Relaxed structures: Fm-3m LuS(100) on Im-3m W(110)

3 cells of LuS(100) on 6 of W(110), with [001] along [1-1-1]; the film is strained by +2.5% and −3.4% in the plane and +0.3% along its normal. The learned potential PET-MAD placed the film on the substrate, for up to three pairs of terminations. DFT then relaxed up to 6 Å on each side of the interface, with the rest of the substrate held and the rest of the film rigid, and the same atoms of each slab alone.

The interface (15 Lu, 15 S and 36 W atoms), relaxed in r2SCAN+rVV10:
66
Lattice="5.4713 0 0 -2.7356 7.7376 0 0 0 38.4" pbc="T T F"
W 0.913 1.292 6.848
W 3.648 1.292 6.848
W 0.001 3.872 6.848
W 2.737 3.872 6.848
W -0.911 6.451 6.848
W 1.825 6.451 6.848
W 0.001 0.001 8.999
W 2.737 0.001 8.999
W -0.911 2.58 8.999
W 1.825 2.58 8.999
W -1.823 5.16 8.999
W 0.913 5.16 8.999
W 0.912 1.29 11.227
W 3.648 1.29 11.227
W 0 3.869 11.227
W 2.736 3.869 11.227
W -0.912 6.448 11.227
W 1.824 6.448 11.227
W 2.735 0.003 13.465
W -0.912 2.58 13.462
W 1.824 2.58 13.451
W -1.824 5.163 13.456
W 0.913 5.156 13.464
W -2.735 7.734 13.456
W 0.895 1.284 15.677
W 3.654 1.292 15.707
W -0.006 3.869 15.708
W 2.754 3.877 15.678
W -0.889 6.447 15.703
W 1.802 6.451 15.702
W 1.825 2.58 17.718
W 0.04 0.032 17.822
W 3.608 5.13 17.828
W 0.949 5.184 17.967
W -0.034 7.716 17.972
W -0.909 2.582 18.088
Lu 1.84 2.591 20.443
Lu -0.842 5.2 20.547
Lu 1.79 7.717 20.547
S 1.856 5.144 20.749
S 1.831 0.037 20.754
S -0.897 2.589 20.769
S 1.843 2.592 23.333
Lu 1.868 0.008 23.395
S 4.598 0.017 23.352
Lu -0.893 2.592 23.403
S -0.908 5.168 23.352
Lu 1.821 5.178 23.392
S 1.844 0.016 26.068
Lu 4.58 0.016 26.068
S -0.891 2.595 26.068
Lu 1.844 2.595 26.068
Lu -0.891 5.174 26.068
S 1.844 5.174 26.068
S 4.579 0.016 28.702
S 1.844 2.595 28.702
S -0.892 5.174 28.702
Lu 1.844 0.015 28.772
Lu -0.892 2.594 28.772
Lu 1.844 5.173 28.772
Lu 4.581 0.015 31.263
Lu 1.845 2.595 31.263
Lu -0.891 5.174 31.263
S 1.846 0.016 31.603
S -0.89 2.595 31.603
S 1.846 5.174 31.603

The strained slab of Fm-3m LuS(100) alone (15 Lu and 15 S atoms), relaxed in r2SCAN+rVV10:
30
Lattice="5.4713 0 0 -2.7356 7.7376 0 0 0 25.6" pbc="T T F"
S 1.847 0.018 7.261
S -0.889 2.598 7.261
S 1.847 5.177 7.261
Lu 4.583 0.018 7.654
Lu 1.847 2.598 7.654
Lu -0.889 5.177 7.654
Lu 1.847 0.019 10.049
Lu -0.889 2.598 10.049
Lu 1.847 5.177 10.049
S 4.583 0.019 10.195
S 1.847 2.598 10.195
S -0.888 5.177 10.195
S 1.847 0.019 12.802
Lu 4.583 0.019 12.802
S -0.888 2.598 12.802
Lu 1.847 2.598 12.802
Lu -0.888 5.178 12.802
S 1.847 5.178 12.802
S 4.582 0.019 15.436
S 1.847 2.599 15.436
S -0.889 5.178 15.436
Lu 1.847 0.018 15.506
Lu -0.889 2.598 15.506
Lu 1.847 5.177 15.506
Lu 4.584 0.019 17.997
Lu 1.848 2.598 17.997
Lu -0.888 5.177 17.997
S 1.849 0.019 18.337
S -0.887 2.599 18.337
S 1.849 5.178 18.337
